Relaxed crystal structures

Na3YCl6 (R-3), relaxed in r2SCAN+rVV10:
{"group": "R-3", "cell": {"a": 6.889, "c": 18.911}, "sites": [["Y", "3a", 0, 0, 0], ["Na", "3b", 0, 0, 0.5], ["Na", "6c", 0, 0, 0.3133], ["Cl", "18f", 0.3033, -0.0302, 0.0773]]}

NaICl4 (I4/mcm), relaxed in r2SCAN+rVV10:
{"group": "I4/mcm", "cell": {"a": 7.078, "c": 12.942}, "sites": [["Na", "4a", 0, 0, 0.25], ["I", "4d", 0, 0.5, 0], ["Cl", "16l", 0.1775, 0.6775, 0.1382]]}

NaGaCl4 (I-42m), relaxed in r2SCAN+rVV10:
{"group": "I-42m", "cell": {"a": 6.443, "c": 7.478}, "sites": [["Na", "2a", 0, 0, 0], ["Ga", "2b", 0, 0, 0.5], ["Cl", "8i", 0.1946, 0.1946, 0.3302]]}

NaGaBrCl3 (Cm), relaxed in r2SCAN+rVV10:
{"group": "Cm", "cell": {"a": 9.301, "b": 8.946, "c": 6.167, "beta": 140.8}, "sites": [["Na", "2a", 0.0046, 0, 0.992], ["Ga", "2a", 0.4877, 0, 0.0041], ["Br", "2a", 0.5323, 0, 0.6819], ["Cl", "2a", 0.1287, 0, 0.6745], ["Cl", "4b", 0.6515, 0.1982, 0.3323]]}

NaTlCl4 (I-42m), relaxed in r2SCAN+rVV10:
{"group": "I-42m", "cell": {"a": 6.385, "c": 8.242}, "sites": [["Na", "2a", 0, 0, 0], ["Tl", "2b", 0, 0, 0.5], ["Cl", "8i", 0.2269, 0.2269, 0.337]]}

NaLuCl4 (I-42m), relaxed in r2SCAN+rVV10:
{"group": "I-42m", "cell": {"a": 6.432, "c": 7.848}, "sites": [["Na", "2a", 0, 0, 0], ["Lu", "2b", 0, 0, 0.5], ["Cl", "8i", 0.2294, 0.2294, 0.3339]]}

NaBCl4 (I-42m), relaxed in r2SCAN+rVV10:
{"group": "I-42m", "cell": {"a": 6.057, "c": 7.295}, "sites": [["Na", "2a", 0, 0, 0], ["B", "2b", 0, 0, 0.5], ["Cl", "8i", 0.1764, 0.1764, 0.3518]]}

NaAlBrCl3 (Cm), relaxed in r2SCAN+rVV10:
{"group": "Cm", "cell": {"a": 9.17, "b": 8.858, "c": 6.177, "beta": 140.01}, "sites": [["Na", "2a", 0.0046, 0, 0.992], ["Al", "2a", 0.4845, 0, 0.0002], ["Br", "2a", 0.5347, 0, 0.6871], ["Cl", "2a", 0.1308, 0, 0.6788], ["Cl", "4b", 0.6409, 0.1979, 0.3114]]}
